Relaxed surfaces of VMnP (Pnma)

Miller indices refer to the conventional cell with roughly a = 5.9 Å, b = 3.5 Å, c = 7.0 Å. A slab's termination, or an adsorbate's site, needn't be the most stable one. Unless it was free, the lattice is the bulk crystal's, which may come from another functional.

A (112) slab (20 Mn, 20 P and 20 V atoms, net moment 0.2 μB), relaxed in r2SCAN:
60
Lattice="6.8519 0 0 3.3087 9.2385 0 0 0 24.8383" pbc="T T F"
Mn 7.18 8.41 7.133
P 5.758 6.57 7.212
P 1.719 4.454 7.311
Mn 1.143 2.214 7.649
Mn 3.689 3.309 7.816
V 3.515 6.047 7.88
P 3.176 1.093 8.137
V 5.564 1.327 8.056
V 6.137 4.236 8.084
P 9.248 8.171 8.209
V 4.758 8.569 8.302
Mn 7.862 6.317 8.431
P 4.269 4.74 9.609
Mn 5.605 6.633 9.564
P 6.882 2.605 9.689
V 1.894 4.277 9.882
V 7.349 8.731 9.996
Mn 6.506 0.356 10.095
Mn 2.008 1.488 10.134
V 4.474 2.341 10.269
V 3.074 6.893 10.345
P 7.594 6.336 10.723
P 4.992 8.529 10.693
Mn 6.249 4.493 10.779
P 2.57 2.929 11.82
Mn 3.922 4.754 11.824
P 5.195 0.727 11.927
V 7.086 2.37 12.15
V 5.664 6.857 12.321
Mn 8.182 7.778 12.359
V 2.842 0.52 12.517
Mn 3.633 8.837 12.479
V 8.273 5.007 12.688
P 3.311 6.65 12.911
Mn 4.584 2.623 13.014
P 5.936 4.449 13.018
P 0.912 1.042 14.115
Mn 2.257 2.884 14.059
P 6.823 8.087 14.145
V 5.433 0.484 14.493
V 4.032 5.036 14.57
Mn 6.499 5.889 14.704
Mn 8.852 7.021 14.743
V 4.466 7.885 14.843
V 6.612 3.1 14.956
P 8.476 4.772 15.149
P 4.237 2.637 15.229
Mn 2.901 0.744 15.274
Mn 0.644 1.06 16.407
V 7.057 8.046 16.537
P 9.419 8.444 16.629
P 5.33 6.284 16.701
V 2.369 3.141 16.755
V 2.942 6.05 16.783
V 4.991 1.33 16.958
Mn 4.817 4.068 17.023
Mn 7.363 5.163 17.189
P 6.787 2.923 17.528
P 2.749 0.807 17.627
Mn 4.635 8.206 17.705

A (013) slab (24 Mn, 24 P and 24 V atoms), relaxed in r2SCAN:
72
Lattice="5.9677 0 0 0 12.3684 0 0 0 25.2778" pbc="T T F"
P 1.565 5.538 7.34
P 1.418 11.722 7.34
V 0.401 3.37 7.471
V 2.583 9.554 7.471
Mn 2.131 1.563 7.588
Mn 4.949 5.827 7.635
Mn 0.852 7.747 7.589
Mn 4.002 12.011 7.635
P 4.414 2.01 7.872
P 4.537 8.194 7.872
V 3.147 4.021 8.419
V 5.804 10.205 8.419
V 0.221 0.703 9.131
V 2.762 6.887 9.131
P 1.444 2.856 9.498
Mn 0.828 5.101 9.55
P 1.539 9.041 9.498
Mn 2.156 11.285 9.55
Mn 5.111 3.165 9.857
Mn 3.841 9.349 9.857
P 4.509 5.377 9.971
P 4.442 11.561 9.972
V 3.232 1.383 10.185
V 5.719 7.567 10.185
V 2.786 4.112 11.212
V 0.198 10.296 11.213
P 1.437 0.123 11.339
P 1.546 6.307 11.339
Mn 0.853 2.299 11.572
Mn 2.131 8.483 11.572
Mn 5.123 0.418 11.783
Mn 3.828 6.602 11.783
P 4.531 2.613 11.967
P 4.421 8.797 11.967
V 5.753 4.844 12.16
V 3.199 11.028 12.16
V 2.769 1.34 13.118
V 0.215 7.524 13.118
P 1.547 3.571 13.31
P 1.437 9.755 13.311
Mn 2.14 5.766 13.494
Mn 0.844 11.95 13.494
Mn 3.837 3.886 13.706
Mn 5.115 10.07 13.706
P 4.421 6.061 13.939
P 4.53 12.245 13.939
V 5.77 2.073 14.065
V 3.182 8.257 14.065
V 0.248 4.801 15.093
V 2.736 10.985 15.093
P 1.525 0.807 15.306
P 1.459 6.991 15.306
Mn 2.127 3.019 15.42
Mn 0.857 9.203 15.421
Mn 3.812 1.084 15.728
Mn 5.14 7.268 15.728
P 4.428 3.328 15.78
P 4.523 9.512 15.78
V 3.205 5.481 16.147
V 5.746 11.665 16.147
V 0.163 2.163 16.859
V 2.821 8.347 16.859
P 1.431 4.174 17.406
P 1.553 10.358 17.406
Mn 1.965 0.358 17.643
Mn 1.019 6.542 17.643
Mn 5.115 4.621 17.689
Mn 3.837 10.806 17.69
V 3.385 2.814 17.807
V 5.567 8.998 17.807
P 4.549 0.646 17.938
P 4.403 6.83 17.938
